Relaxed surfaces of Nb5Hf3Ti2N5O15 (P21)

Miller indices refer to the conventional cell with roughly a = 24.9 Å, b = 5.0 Å, c = 5.2 Å, beta = 99.5°. A slab's termination, or an adsorbate's site, needn't be the most stable one. Unless it was free, the lattice is the bulk crystal's, which may come from another functional.

A (100) slab (6 Hf, 10 N, 10 Nb, 30 O and 4 Ti atoms), relaxed in r2SCAN with the first 40 atoms held:
60
Lattice="5.0445 0 0 0 5.2392 0 0 0 39.0526" pbc="T T F"
O 4.054 2.287 11.893
O 3.303 4.91 11.915
O 0.891 0.654 12.522
O 1.519 3.328 12.47
Nb 0.26 2.387 13.582
Ti 2.237 5.026 13.564
O 3.758 0.899 14.34
N 3.836 3.523 14.359
N 1.314 1.226 14.848
O 1.236 3.85 14.865
Nb 2.783 2.362 15.623
Ti 4.759 4.962 15.644
O 4.042 1.42 16.732
O 3.41 4.097 16.684
O 1.532 2.461 17.316
O 0.777 5.074 17.294
Nb 0.233 1.538 18.432
Hf 2.274 4.183 18.387
O 3.764 0.154 19.244
N 3.823 2.681 19.247
N 1.288 0.422 19.735
O 1.254 2.96 19.775
Nb 2.76 1.566 20.556
Hf 4.809 4.18 20.61
O 3.996 0.647 21.724
O 3.317 3.254 21.656
O 1.474 1.653 22.299
O 0.795 4.285 22.367
Hf 2.287 3.359 23.413
Nb 0.237 0.734 23.467
O 3.776 4.579 24.248
N 3.81 1.878 24.288
O 1.242 2.146 24.779
N 1.301 4.858 24.776
Nb 2.755 0.762 25.591
Hf 4.797 3.356 25.636
O 3.299 2.466 26.729
O 4.055 5.078 26.707
O 1.52 0.88 27.291
O 0.888 3.443 27.339
O 0.86 1.7 7.579
O 1.318 4.295 7.584
Hf 2.156 0.597 8.667
Nb 0.356 3.168 8.689
O 3.773 1.782 9.359
N 3.787 4.334 9.407
N 1.332 2.042 10.048
O 1.247 4.607 10.067
Hf 4.759 0.569 10.821
Nb 2.791 3.23 10.769
Ti 2.21 2.577 28.376
Nb 0.298 5.159 28.407
O 3.75 3.671 29.033
N 3.813 1.06 29.073
N 1.313 4.033 29.731
O 1.197 1.412 29.756
Ti 4.597 2.384 30.354
Nb 2.928 5.08 30.426
O 3.928 3.931 31.436
O 3.598 1.368 31.494

A (100) slab (6 Hf, 10 N, 10 Nb, 30 O and 4 Ti atoms), relaxed in r2SCAN:
60
Lattice="5.0445 0 0 0 5.2392 0 0 0 39.0328" pbc="T T F"
O 1.313 0.714 7.598
O 0.871 3.358 7.589
Hf 2.158 2.252 8.68
Nb 0.359 4.82 8.703
N 3.786 0.751 9.415
O 3.778 3.437 9.356
O 1.246 1.019 10.085
N 1.338 3.694 10.064
Hf 4.756 2.221 10.827
Nb 2.797 4.889 10.778
O 3.308 1.322 11.927
O 4.073 3.951 11.878
O 0.869 2.292 12.544
O 1.543 4.972 12.516
Ti 2.219 1.433 13.587
Nb 0.276 4.03 13.599
O 3.751 2.542 14.356
N 3.847 5.164 14.376
O 1.242 0.254 14.896
N 1.313 2.866 14.868
Nb 2.791 4.004 15.64
Ti 4.759 1.365 15.66
O 3.418 0.495 16.702
O 4.043 3.061 16.752
O 0.783 1.48 17.31
O 1.537 4.101 17.331
Hf 2.276 0.588 18.403
Nb 0.241 3.174 18.453
O 3.773 1.791 19.254
N 3.82 4.325 19.282
N 1.298 2.064 19.751
O 1.251 4.598 19.779
Hf 4.798 0.562 20.63
Nb 2.763 3.215 20.58
O 4.059 2.288 21.702
O 3.305 4.909 21.723
O 0.895 0.655 22.33
O 1.521 3.328 22.281
Nb 0.268 2.385 23.392
Ti 2.236 5.024 23.373
O 3.764 0.896 24.137
N 3.836 3.523 24.165
N 1.325 1.225 24.657
O 1.229 3.847 24.677
Nb 2.798 2.359 25.433
Ti 4.741 4.957 25.446
O 4.065 1.417 26.517
O 3.391 4.098 26.489
O 0.785 5.067 27.106
O 1.551 2.439 27.155
Hf 2.233 4.168 28.206
Nb 0.275 1.5 28.255
O 3.769 0.131 28.948
N 3.86 2.695 28.969
N 1.264 0.399 29.618
O 1.255 2.952 29.677
Nb 2.882 1.569 30.33
Hf 4.68 4.138 30.353
O 3.835 0.436 31.435
O 3.393 3.031 31.443

A (001) slab (12 Hf, 20 N, 20 Nb, 60 O and 8 Ti atoms), relaxed in r2SCAN with the first 50 atoms held:
120
Lattice="5.0445 0 0 0 24.946 0 0 0 25.0171" pbc="T T F"
O 3.317 1.554 10.617
O 3.41 6.598 10.633
O 3.414 16.524 10.644
O 3.303 11.436 10.653
O 3.299 21.367 10.67
Hf 2.274 4.931 10.997
Ti 2.237 9.828 11.038
Hf 2.274 14.862 11.014
Hf 2.287 24.785 11.008
Ti 2.237 19.757 11.051
Ti 4.759 7.765 11.316
Ti 4.76 17.695 11.329
Hf 4.809 2.738 11.359
Hf 4.796 12.66 11.353
Hf 4.797 22.591 11.369
O 0.795 1.022 11.75
O 0.777 6.156 11.696
O 0.891 10.998 11.722
O 0.781 16.087 11.714
O 0.888 20.925 11.734
O 3.764 4.284 12.332
O 3.758 9.244 12.262
O 3.77 14.219 12.34
O 3.758 19.171 12.276
O 3.776 24.161 12.349
N 1.288 3.844 12.676
N 1.314 8.797 12.668
N 1.295 13.775 12.69
N 1.314 18.726 12.681
N 1.301 23.685 12.71
O 3.996 1.919 13.224
O 4.042 6.97 13.168
O 4.054 11.885 13.231
O 4.041 16.895 13.183
O 4.055 21.816 13.244
Nb 0.237 0.214 13.596
Nb 0.233 5.312 13.564
Nb 0.26 10.236 13.606
Nb 0.236 15.237 13.573
Nb 0.26 20.163 13.619
Nb 2.76 3.221 13.939
Nb 2.783 8.218 13.916
Nb 2.783 18.145 13.929
Nb 2.758 13.145 13.962
Nb 2.755 23.069 13.971
O 1.474 1.516 14.311
O 1.532 6.565 14.291
O 1.532 16.496 14.304
O 1.519 11.487 14.352
O 1.52 21.411 14.366
N 1.357 3.302 7.547
N 1.374 8.316 7.606
N 1.364 13.257 7.569
N 1.371 18.253 7.619
N 1.365 23.199 7.579
O 3.909 1.117 7.88
O 3.956 6.189 7.86
O 3.934 11.102 7.893
O 3.951 16.114 7.878
O 3.93 21.042 7.908
Nb 0.25 4.501 8.45
Nb 0.231 9.488 8.519
Nb 0.248 14.441 8.472
Nb 0.228 19.425 8.532
Nb 0.238 24.384 8.472
Nb 2.682 2.273 8.676
Nb 2.705 7.299 8.688
Nb 2.68 12.22 8.711
Nb 2.702 17.233 8.702
Nb 2.673 22.16 8.722
O 1.406 0.77 9.174
O 1.459 5.804 9.173
O 1.408 10.78 9.236
O 1.452 15.749 9.189
O 1.404 20.717 9.249
N 3.777 3.774 9.467
N 3.753 8.774 9.548
N 3.778 13.7 9.514
N 3.769 23.642 9.527
N 3.75 18.708 9.561
O 1.212 3.434 10.066
O 1.206 13.388 10.08
O 1.193 23.33 10.083
O 1.155 8.454 10.161
O 1.153 18.388 10.174
N 3.845 4.621 14.785
N 3.863 9.601 14.776
N 3.857 14.531 14.816
N 3.864 19.526 14.791
N 3.85 24.465 14.833
O 1.254 9.238 15.349
O 1.263 4.269 15.381
O 1.265 14.19 15.409
O 1.257 19.162 15.363
O 1.265 24.105 15.397
O 3.484 7.349 15.74
O 3.418 2.291 15.754
O 3.398 12.19 15.781
O 3.488 17.269 15.754
O 3.404 22.112 15.796
Ti 2.261 10.73 16.223
Ti 2.269 20.652 16.235
Hf 2.282 0.763 16.298
Hf 2.251 5.901 16.287
Hf 2.252 15.822 16.301
Ti 4.684 8.585 16.388
Ti 4.687 18.507 16.399
Hf 4.717 3.531 16.51
Hf 4.697 13.431 16.501
Hf 4.71 23.346 16.51
O 0.822 7.121 16.988
O 0.99 11.728 17.003
O 0.831 17.044 17.002
O 0.998 21.654 17.017
O 0.881 1.917 17.088
O 3.49 9.681 17.281
O 3.496 19.602 17.294
O 3.462 4.748 17.442
O 3.478 14.654 17.449
O 3.496 24.562 17.467

A (101) slab (18 Hf, 30 N, 30 Nb, 90 O and 12 Ti atoms), relaxed in r2SCAN with the first 84 atoms held:
180
Lattice="5.0445 0 0 0 26.3173 0 0 0 30.3783" pbc="T T F"
Ti 4.759 11.019 11.865
O 4.041 20.338 11.903
N 3.81 1.844 12.045
N 1.295 17.182 12.032
Hf 2.274 8.178 12.109
O 1.52 24.999 12.176
O 3.317 4.792 12.399
Nb 2.783 21.71 12.388
O 1.242 1.479 12.469
O 3.758 12.656 12.502
O 0.777 9.516 12.554
Nb 0.236 18.789 12.611
Hf 4.809 6.098 12.894
O 4.054 15.436 12.933
N 1.314 12.297 12.988
N 3.836 23.306 13.025
Hf 2.287 3.187 13.12
O 1.532 20.167 13.08
Nb 2.758 16.814 13.403
O 3.764 7.806 13.544
O 1.235 22.947 13.511
O 3.299 26.086 13.46
O 0.795 4.493 13.615
Nb 0.26 13.892 13.625
O 4.042 10.603 13.838
Hf 4.797 1.107 13.905
N 1.288 7.441 13.969
N 3.817 18.42 13.981
O 1.519 15.265 14.111
Ti 2.237 24.583 14.149
Nb 2.783 11.974 14.325
O 1.248 18.054 14.412
O 3.414 21.333 14.385
O 3.776 2.838 14.557
Nb 0.233 9.056 14.551
O 0.888 25.862 14.589
Ti 4.76 22.615 14.827
O 3.996 5.662 14.884
N 1.301 2.443 15.004
O 1.532 10.427 15.018
N 3.836 13.568 14.963
Hf 2.274 19.776 15.074
Nb 2.76 7.079 15.329
O 1.236 13.211 15.448
O 3.303 16.345 15.393
O 0.781 21.114 15.52
O 3.758 24.249 15.465
Nb 0.237 4.063 15.583
Hf 4.796 17.683 15.839
O 4.055 0.715 15.895
N 3.823 8.699 15.908
O 1.474 5.48 16.029
N 1.314 23.892 15.95
Ti 2.237 14.844 16.086
O 3.41 11.597 16.323
Nb 2.755 2.087 16.362
O 1.254 8.304 16.356
O 0.891 16.126 16.527
O 3.77 19.406 16.501
Nb 0.26 25.485 16.587
Ti 4.759 12.876 16.764
O 4.041 22.195 16.802
N 3.81 3.701 16.944
N 1.295 19.039 16.931
Hf 2.274 10.035 17.008
O 1.52 0.539 17.075
O 3.317 6.649 17.298
Nb 2.783 23.567 17.287
O 1.242 3.336 17.368
O 3.758 14.513 17.401
O 0.777 11.373 17.453
Nb 0.236 20.646 17.51
Hf 4.809 7.955 17.793
O 4.054 17.293 17.832
N 1.314 14.154 17.887
N 3.836 25.163 17.924
Hf 2.287 5.044 18.019
O 1.532 22.024 17.979
Nb 2.758 18.671 18.302
O 3.299 1.626 18.359
O 3.764 9.663 18.443
O 1.235 24.804 18.41
O 0.795 6.35 18.514
Nb 0.26 15.749 18.524
O 3.194 2.877 7.307
O 0.887 0.028 7.533
O 4.203 13.612 7.926
N 1.408 10.89 8.121
Hf 2.071 1.43 8.248
Hf 4.392 4.179 8.191
O 3.35 24.077 8.444
O 3.453 5.917 8.65
O 0.712 2.785 8.71
O 1.069 21.532 8.669
O 3.845 8.753 8.771
Nb 3.079 14.966 8.835
Nb 0.278 12.247 8.851
Hf 4.757 25.437 8.909
N 3.993 16.541 9.05
N 0.916 5.664 9.077
O 1.565 13.572 9.347
O 3.64 19.637 9.299
Nb 2.598 10.063 9.403
Ti 2.22 22.814 9.359
O 3.695 0.863 9.461
O 1.541 16.297 9.465
Nb 4.953 7.257 9.629
O 0.968 24.131 9.729
O 3.678 3.702 9.946
Ti 4.978 20.708 9.935
N 3.808 11.625 9.982
Hf 2.596 18.018 10.032
N 1.251 0.673 10.14
O 1.338 8.602 10.064
Nb 2.455 5.324 10.321
O 3.635 14.414 10.536
O 0.99 19.268 10.542
O 3.801 22.364 10.513
O 1.212 11.441 10.636
Nb 0.171 2.216 10.69
Hf 0.041 15.947 10.855
N 3.693 6.855 11.015
O 4.03 25.176 10.965
O 1.312 3.678 11.148
N 1.325 22.092 11.127
Ti 2.255 12.962 11.247
Nb 2.726 0.216 11.442
O 3.373 9.739 11.445
O 1.178 6.492 11.451
O 3.835 17.579 11.547
O 1.061 14.355 11.691
Nb 0.235 23.637 11.704
O 3.907 12.382 18.743
Hf 4.8 2.965 18.808
N 1.212 9.29 18.882
N 3.941 20.19 18.916
O 1.575 17.16 19.014
Ti 2.252 0.158 19.074
Nb 2.724 13.803 19.206
O 3.633 23.075 19.206
O 3.724 4.626 19.428
O 1.398 19.883 19.376
O 0.915 1.438 19.478
Nb 4.994 10.797 19.58
Ti 4.796 24.471 19.645
N 3.825 15.334 19.766
O 3.806 7.495 19.851
O 1.265 12.352 19.917
N 1.222 4.409 20.082
Hf 2.62 21.492 20.059
Nb 2.425 8.863 20.307
O 3.819 26.013 20.267
O 1.223 15.134 20.391
O 3.537 18.181 20.408
O 1.197 23.051 20.371
Nb 0.015 6.029 20.564
O 4.003 2.466 20.773
N 3.453 10.429 20.841
Hf 0.091 19.46 20.857
N 1.414 25.879 20.943
Ti 2.421 16.779 20.966
O 1.253 7.351 21.149
Nb 2.718 3.854 21.206
O 3.331 13.297 21.193
O 0.945 10.219 21.279
O 4.128 21.182 21.439
Nb 0.257 1.097 21.524
Ti 4.632 14.625 21.521
O 1.117 17.842 21.625
O 4.186 23.896 21.553
Hf 1.91 11.96 21.71
N 3.825 5.244 21.878
N 1.534 20.925 21.858
O 1.497 2.415 22.129
Nb 0.653 22.517 22.079
Nb 2.936 25.245 22.069
O 3.545 15.901 22.239
O 0.665 13.33 22.445
N 4.076 0.265 22.793
O 1.791 23.862 22.972

A (201) slab (18 Hf, 30 N, 30 Nb, 90 O and 12 Ti atoms), relaxed in r2SCAN with the first 79 atoms held:
180
Lattice="5.0445 0 0 0 28.597 0 0 0 29.2832" pbc="T T F"
N 1.295 24.197 11.734
Hf 4.797 6.011 11.824
O 0.891 21.258 11.835
O 3.996 10.667 12.008
Nb 0.236 25.879 12.029
O 1.235 1.533 12.204
O 3.776 7.829 12.17
Nb 2.76 12.139 12.204
O 1.532 27.317 12.255
O 3.41 16.761 12.41
N 3.823 13.834 12.498
Ti 2.237 3.254 12.551
Ti 4.759 18.096 12.625
N 1.301 7.516 12.679
O 0.888 4.59 12.766
O 4.054 22.631 12.921
Nb 0.237 9.211 12.972
O 1.254 13.522 13.006
O 3.758 19.818 12.972
Nb 2.758 24.069 13.147
O 1.474 10.684 13.168
O 3.414 0.093 13.341
Hf 2.274 15.34 13.352
N 3.817 25.751 13.442
N 1.314 19.548 13.513
Ti 4.76 1.431 13.556
O 0.777 16.734 13.561
O 3.758 3.15 13.905
O 4.055 5.966 13.852
Nb 0.26 21.229 13.867
O 1.248 25.463 13.929
Nb 2.755 7.398 14.077
O 1.519 22.664 14.11
O 3.317 12.053 14.218
Hf 2.274 27.274 14.286
N 1.314 2.882 14.444
N 3.81 9.088 14.374
O 0.781 0.071 14.496
Hf 4.809 13.425 14.482
O 4.042 18.025 14.64
Nb 0.26 4.561 14.799
O 3.764 15.218 14.83
O 1.242 8.801 14.855
Nb 2.783 19.459 14.885
O 1.52 5.995 15.045
Hf 2.287 10.595 15.203
N 3.836 21.138 15.24
O 3.303 23.948 15.188
N 1.288 14.932 15.31
Hf 4.796 25.343 15.398
O 0.795 11.966 15.467
O 4.041 1.356 15.574
Nb 0.233 16.622 15.607
Nb 2.783 2.791 15.818
O 1.532 18.053 15.833
O 1.236 20.869 15.779
O 3.77 27.153 15.755
O 3.299 7.286 16.123
Ti 2.237 22.588 16.128
N 3.836 4.472 16.172
N 1.295 26.866 16.243
Hf 4.797 8.68 16.332
O 0.891 23.927 16.344
O 3.996 13.336 16.517
Nb 0.236 28.548 16.537
O 1.235 4.201 16.712
O 3.776 10.498 16.679
Nb 2.76 14.808 16.713
O 1.532 1.389 16.764
O 3.41 19.43 16.918
N 3.823 16.503 17.006
Ti 2.237 5.923 17.06
Ti 4.759 20.765 17.133
N 1.301 10.185 17.187
O 0.888 7.258 17.275
O 4.054 25.299 17.429
Nb 0.237 11.88 17.48
O 1.254 16.191 17.514
O 3.758 22.487 17.481
O 4.183 7.997 7.381
O 3.495 14.215 7.768
Nb 3.076 9.499 7.984
N 3.953 11.101 7.97
N 1.374 5.262 8.05
O 3.958 19.987 8.281
Nb 0.265 6.725 8.509
O 1.509 10.915 8.454
Ti 4.61 15.431 8.531
O 3.646 17.112 8.578
O 1.552 8.157 8.708
O 3.414 26.152 8.733
Hf 2.502 12.725 8.773
N 3.792 23.043 8.945
O 0.906 14.117 9.005
N 1.059 17.044 9.036
Nb 2.855 21.457 8.98
O 3.817 3.277 9.122
Nb 5.014 18.695 9.351
O 1.336 22.873 9.359
O 3.602 0.459 9.492
Nb 2.568 4.661 9.503
Ti 4.56 27.358 9.452
O 1.343 20.062 9.558
N 3.792 6.302 9.75
Hf 2.422 24.632 9.714
O 3.647 9.26 9.772
Hf 0.016 10.832 9.869
N 1.021 0.343 9.961
O 0.834 26.033 9.95
Nb 4.969 1.98 10.225
O 3.909 15.255 10.211
O 3.865 12.539 10.272
Nb 2.548 16.892 10.256
O 1.287 3.382 10.411
O 1.224 6.222 10.39
Hf 2.311 7.91 10.718
N 1.375 12.314 10.76
N 3.674 18.544 10.757
O 3.399 21.242 10.764
Hf 4.931 22.744 10.811
O 0.948 9.385 10.984
Nb 0.251 13.941 11.122
Nb 2.522 0.227 11.203
O 3.79 24.494 11.215
O 3.919 27.223 11.155
O 1.463 15.414 11.319
O 1.151 18.24 11.291
O 3.253 4.61 11.612
N 3.73 1.87 11.679
Ti 2.191 19.859 11.688
Nb 2.789 26.751 17.626
O 1.512 13.354 17.708
O 3.489 2.7 17.834
Hf 2.469 17.92 17.947
Ti 4.725 4.141 17.995
O 0.924 19.423 17.993
N 1.239 22.147 17.973
N 3.883 28.393 17.989
O 3.891 8.565 18.331
O 3.646 5.745 18.385
Nb 0.072 23.794 18.47
O 1.433 25.402 18.516
O 1.323 28.117 18.478
Nb 2.712 10.064 18.564
O 3.456 14.744 18.813
Hf 2.441 1.263 18.89
O 0.922 2.779 18.939
N 1.105 5.47 18.932
N 3.822 11.674 18.853
Hf 0.005 16.069 19.11
O 3.977 20.649 19.16
Nb 4.975 7.093 19.416
O 3.942 17.842 19.4
Nb 2.577 22.025 19.382
O 1.199 8.762 19.484
O 1.241 11.559 19.507
N 3.626 23.672 19.723
O 3.409 26.568 19.732
Hf 2.383 13.362 19.777
N 1.374 17.663 19.821
Nb 0.413 19.232 19.801
Hf 4.989 27.949 19.976
O 3.833 3.919 20.11
O 0.931 14.645 20.185
O 1.162 23.549 20.157
Ti 2.097 25.243 20.216
O 3.886 1.111 20.342
Nb 2.451 5.272 20.334
O 1.535 20.699 20.45
N 3.459 6.931 20.637
O 3.27 9.774 20.595
Nb 0.338 2.534 20.708
N 1.299 0.97 20.752
Hf 4.664 11.164 20.801
O 0.948 26.442 20.953
O 0.979 6.894 21.128
Ti 1.864 8.554 21.168
O 3.525 12.67 21.309
O 1.4 4.02 21.441
O 0.821 9.834 21.904
